Relaxed structures from a DFT study of O2 adsorbed on bare Ti(0001)

They can include metastable forms and reference structures, such as a clean host or a free molecule. Learned potentials proposed many of the starting structures, and made any amorphous part.

A slab (O2Ti64, net moment 4.3 μB), relaxed in r2SCAN+rVV10 with the first 32 atoms held:
66
Lattice="11.7103 0 0 -5.8552 10.1414 0 0 0 24" pbc="T T F"
Ti 0 1.69 5
Ti 2.928 1.69 5
Ti 5.855 1.69 5
Ti 8.783 1.69 5
Ti -1.464 4.226 5
Ti 1.464 4.226 5
Ti 4.391 4.226 5
Ti 7.319 4.226 5
Ti -2.928 6.761 5
Ti 0 6.761 5
Ti 2.928 6.761 5
Ti 5.855 6.761 5
Ti -4.391 9.296 5
Ti -1.464 9.296 5
Ti 1.464 9.296 5
Ti 4.391 9.296 5
Ti 1.464 0.845 7.313
Ti 4.391 0.845 7.313
Ti 7.319 0.845 7.313
Ti 10.246 0.845 7.313
Ti 0 3.381 7.313
Ti 2.928 3.381 7.313
Ti 5.855 3.381 7.313
Ti 8.783 3.381 7.313
Ti -1.464 5.916 7.313
Ti 1.464 5.916 7.313
Ti 4.391 5.916 7.313
Ti 7.319 5.916 7.313
Ti -2.928 8.451 7.313
Ti 0 8.451 7.313
Ti 2.928 8.451 7.313
Ti 5.855 8.451 7.313
Ti 1.473 4.266 9.706
Ti 2.925 6.739 9.749
Ti 1.473 9.298 9.703
Ti 0.047 1.646 9.796
Ti 2.895 1.642 9.795
Ti 5.825 1.695 9.776
Ti 8.821 1.695 9.776
Ti -1.494 4.226 9.75
Ti 4.433 4.224 9.752
Ti 7.322 4.182 9.779
Ti 0.01 6.732 9.751
Ti -2.909 6.761 9.753
Ti 5.85 6.767 9.752
Ti -4.388 9.302 9.799
Ti -1.46 9.315 9.76
Ti 4.403 9.31 9.759
Ti 7.321 0.835 11.917
Ti 0.027 3.408 11.876
Ti 2.907 3.402 11.879
Ti 4.385 5.915 11.949
Ti 7.32 5.907 11.921
Ti 0.045 8.436 11.887
Ti 2.895 8.438 11.889
Ti 4.359 0.837 12.044
Ti 10.286 0.837 12.04
Ti 5.845 3.375 11.986
Ti 8.796 3.376 11.983
Ti -1.453 5.915 11.954
Ti 1.469 5.906 11.969
Ti -2.885 8.459 11.999
Ti 5.819 8.461 12.004
Ti 1.468 0.752 12.227
O -2.857 10.076 13.051
O 5.793 10.081 13.052

A slab (O2Ti64, net moment 4.3 μB), relaxed in r2SCAN+rVV10 with the first 32 atoms held:
66
Lattice="11.7103 0 0 -5.8552 10.1414 0 0 0 24" pbc="T T F"
Ti 0 1.69 5
Ti 2.928 1.69 5
Ti 5.855 1.69 5
Ti 8.783 1.69 5
Ti -1.464 4.226 5
Ti 1.464 4.226 5
Ti 4.391 4.226 5
Ti 7.319 4.226 5
Ti -2.928 6.761 5
Ti 0 6.761 5
Ti 2.928 6.761 5
Ti 5.855 6.761 5
Ti -4.391 9.296 5
Ti -1.464 9.296 5
Ti 1.464 9.296 5
Ti 4.391 9.296 5
Ti 1.464 0.845 7.313
Ti 4.391 0.845 7.313
Ti 7.319 0.845 7.313
Ti 10.246 0.845 7.313
Ti 0 3.381 7.313
Ti 2.928 3.381 7.313
Ti 5.855 3.381 7.313
Ti 8.783 3.381 7.313
Ti -1.464 5.916 7.313
Ti 1.464 5.916 7.313
Ti 4.391 5.916 7.313
Ti 7.319 5.916 7.313
Ti -2.928 8.451 7.313
Ti 0 8.451 7.313
Ti 2.928 8.451 7.313
Ti 5.855 8.451 7.313
Ti 5.864 1.699 9.677
Ti 1.484 4.18 9.74
Ti 4.432 4.23 9.734
Ti -0.012 6.755 9.735
Ti -1.488 9.338 9.746
Ti 8.786 1.645 9.768
Ti -0.036 1.698 9.761
Ti 2.961 1.71 9.811
Ti 7.268 4.179 9.782
Ti -1.431 4.265 9.763
Ti 2.956 6.73 9.767
Ti -2.876 6.76 9.756
Ti 5.821 6.788 9.764
Ti -4.401 9.259 9.771
Ti 1.454 9.319 9.771
Ti 4.424 9.31 9.775
Ti 1.453 0.848 11.93
Ti 8.833 3.377 11.886
Ti 1.425 5.914 11.88
Ti 7.337 5.948 11.875
Ti -0.027 8.422 11.888
Ti 2.943 8.456 11.929
Ti 4.409 0.778 12.047
Ti 10.255 0.837 12
Ti 0.027 3.369 11.954
Ti 2.94 3.483 12.035
Ti -1.456 5.919 12
Ti -2.927 8.458 11.957
Ti 5.845 8.454 11.999
Ti 7.357 0.859 12.063
Ti 4.415 5.907 12.066
Ti 5.83 3.422 12.23
O 5.856 1.656 12.972
O 4.355 4.275 13.113

A slab (O2Ti64, net moment 10.6 μB), relaxed in rev-vdW-DF2 with the first 32 atoms held:
66
Lattice="11.6682 0 0 -5.8341 10.1049 0 0 0 23.9136" pbc="T T F"
Ti 0 1.684 4.982
Ti 2.917 1.684 4.982
Ti 5.834 1.684 4.982
Ti 8.751 1.684 4.982
Ti -1.459 4.211 4.982
Ti 1.459 4.211 4.982
Ti 4.375 4.211 4.982
Ti 7.293 4.211 4.982
Ti -2.917 6.737 4.982
Ti 0 6.737 4.982
Ti 2.917 6.737 4.982
Ti 5.834 6.737 4.982
Ti -4.375 9.262 4.982
Ti -1.459 9.262 4.982
Ti 1.459 9.262 4.982
Ti 4.375 9.262 4.982
Ti 1.459 0.842 7.287
Ti 4.375 0.842 7.287
Ti 7.293 0.842 7.287
Ti 10.209 0.842 7.287
Ti 0 3.369 7.287
Ti 2.918 3.369 7.287
Ti 5.834 3.369 7.287
Ti 8.751 3.369 7.287
Ti -1.459 5.895 7.287
Ti 1.459 5.895 7.287
Ti 4.375 5.895 7.287
Ti 7.293 5.895 7.287
Ti -2.917 8.421 7.287
Ti 0 8.421 7.287
Ti 2.918 8.421 7.287
Ti 5.834 8.421 7.287
Ti -1.519 4.215 9.649
Ti 4.411 4.216 9.645
Ti 1.446 4.286 9.639
Ti 1.449 9.29 9.634
Ti 0.037 1.646 9.73
Ti 2.86 1.647 9.731
Ti 5.787 1.725 9.671
Ti 8.774 1.725 9.674
Ti 7.28 4.167 9.658
Ti -2.923 6.737 9.672
Ti -0.008 6.731 9.667
Ti 2.886 6.73 9.668
Ti 5.813 6.738 9.671
Ti -4.383 9.282 9.738
Ti -1.456 9.281 9.687
Ti 4.357 9.278 9.689
Ti 7.29 0.848 11.783
Ti 0.022 3.41 11.764
Ti 2.89 3.41 11.759
Ti 5.824 3.393 11.846
Ti 8.754 3.392 11.849
Ti -1.429 5.882 11.829
Ti 4.338 5.889 11.82
Ti 7.29 5.87 11.803
Ti 0.057 8.402 11.799
Ti 2.863 8.403 11.8
Ti 4.379 0.84 11.934
Ti 10.204 0.842 11.935
Ti 1.449 5.918 11.896
Ti -2.865 8.414 11.908
Ti 5.79 8.416 11.909
Ti 1.459 0.767 12.195
O -2.82 10.048 12.955
O 5.735 10.051 12.954

A slab (O2Ti64, net moment 3.5 μB), relaxed in vdW-DF2 with the first 32 atoms held:
66
Lattice="11.8977 0 0 -5.9488 10.3037 0 0 0 24.384" pbc="T T F"
Ti 0 1.717 5.08
Ti 2.975 1.717 5.08
Ti 5.949 1.717 5.08
Ti 8.924 1.717 5.08
Ti -1.487 4.294 5.08
Ti 1.487 4.294 5.08
Ti 4.461 4.294 5.08
Ti 7.436 4.294 5.08
Ti -2.975 6.869 5.08
Ti 0 6.869 5.08
Ti 2.975 6.869 5.08
Ti 5.949 6.869 5.08
Ti -4.461 9.445 5.08
Ti -1.487 9.445 5.08
Ti 1.487 9.445 5.08
Ti 4.461 9.445 5.08
Ti 1.487 0.859 7.43
Ti 4.461 0.859 7.43
Ti 7.436 0.859 7.43
Ti 10.41 0.859 7.43
Ti 0 3.435 7.43
Ti 2.975 3.435 7.43
Ti 5.949 3.435 7.43
Ti 8.924 3.435 7.43
Ti -1.487 6.011 7.43
Ti 1.487 6.011 7.43
Ti 4.461 6.011 7.43
Ti 7.436 6.011 7.43
Ti -2.975 8.586 7.43
Ti 0 8.586 7.43
Ti 2.975 8.586 7.43
Ti 5.949 8.586 7.43
Ti -1.534 4.292 9.841
Ti 4.492 4.294 9.838
Ti 1.479 4.358 9.824
Ti 1.481 9.475 9.827
Ti 0.042 1.682 9.92
Ti 2.919 1.681 9.922
Ti 5.918 1.754 9.856
Ti 8.936 1.754 9.857
Ti 7.428 4.267 9.853
Ti -2.982 6.864 9.86
Ti -0.003 6.861 9.854
Ti 2.949 6.861 9.854
Ti 5.937 6.866 9.859
Ti -4.467 9.46 9.925
Ti -1.482 9.455 9.876
Ti 4.446 9.452 9.878
Ti 7.437 0.865 12.029
Ti 0.029 3.477 12.005
Ti 2.946 3.477 12.001
Ti 7.436 5.999 12.048
Ti 0.062 8.559 12.034
Ti 2.917 8.561 12.034
Ti 5.94 3.453 12.073
Ti 8.929 3.452 12.077
Ti -1.461 6.003 12.058
Ti 1.481 6.028 12.115
Ti 4.433 6.01 12.05
Ti -2.917 8.573 12.145
Ti 5.902 8.575 12.146
Ti 4.477 0.863 12.16
Ti 10.397 0.865 12.159
Ti 1.49 0.788 12.456
O -2.869 10.254 13.194
O 5.845 10.257 13.192

A slab (O2Ti64, net moment 6.3 μB), relaxed in RPBE with the first 32 atoms held:
66
Lattice="11.8731 0 0 -5.9366 10.2824 0 0 0 24.3336" pbc="T T F"
Ti 0 1.714 5.069
Ti 2.969 1.714 5.069
Ti 5.936 1.714 5.069
Ti 8.905 1.714 5.069
Ti -1.484 4.285 5.069
Ti 1.484 4.285 5.069
Ti 4.452 4.285 5.069
Ti 7.421 4.285 5.069
Ti -2.969 6.855 5.069
Ti 0 6.855 5.069
Ti 2.969 6.855 5.069
Ti 5.936 6.855 5.069
Ti -4.452 9.425 5.069
Ti -1.484 9.425 5.069
Ti 1.484 9.425 5.069
Ti 4.452 9.425 5.069
Ti 1.484 0.857 7.415
Ti 4.452 0.857 7.415
Ti 7.421 0.857 7.415
Ti 10.388 0.857 7.415
Ti 0 3.428 7.415
Ti 2.969 3.428 7.415
Ti 5.936 3.428 7.415
Ti 8.905 3.428 7.415
Ti -1.484 5.998 7.415
Ti 1.484 5.998 7.415
Ti 4.452 5.998 7.415
Ti 7.421 5.998 7.415
Ti -2.969 8.569 7.415
Ti 0 8.569 7.415
Ti 2.969 8.569 7.415
Ti 5.936 8.569 7.415
Ti -1.523 4.292 9.841
Ti 1.485 4.335 9.805
Ti 4.492 4.292 9.842
Ti 0.004 6.83 9.839
Ti 2.959 6.836 9.84
Ti -2.959 6.857 9.847
Ti 5.928 6.861 9.847
Ti 1.486 9.433 9.808
Ti 0.041 1.672 9.895
Ti 2.927 1.671 9.895
Ti 5.903 1.735 9.859
Ti 8.935 1.734 9.86
Ti 7.419 4.25 9.857
Ti -4.454 9.437 9.902
Ti -1.477 9.441 9.861
Ti 4.447 9.438 9.861
Ti 7.42 0.847 12.013
Ti 0.027 3.459 11.982
Ti 2.943 3.457 11.983
Ti 4.439 6.011 12.05
Ti 7.421 5.997 12.027
Ti 0.05 8.54 12
Ti 2.922 8.542 12.005
Ti 10.414 0.851 12.149
Ti 5.93 3.431 12.075
Ti 8.914 3.432 12.073
Ti -1.47 6.009 12.052
Ti 1.484 6.005 12.074
Ti -2.922 8.578 12.122
Ti 5.892 8.578 12.125
Ti 4.427 0.852 12.151
Ti 1.485 0.77 12.373
O -2.886 10.227 13.174
O 5.855 10.229 13.174
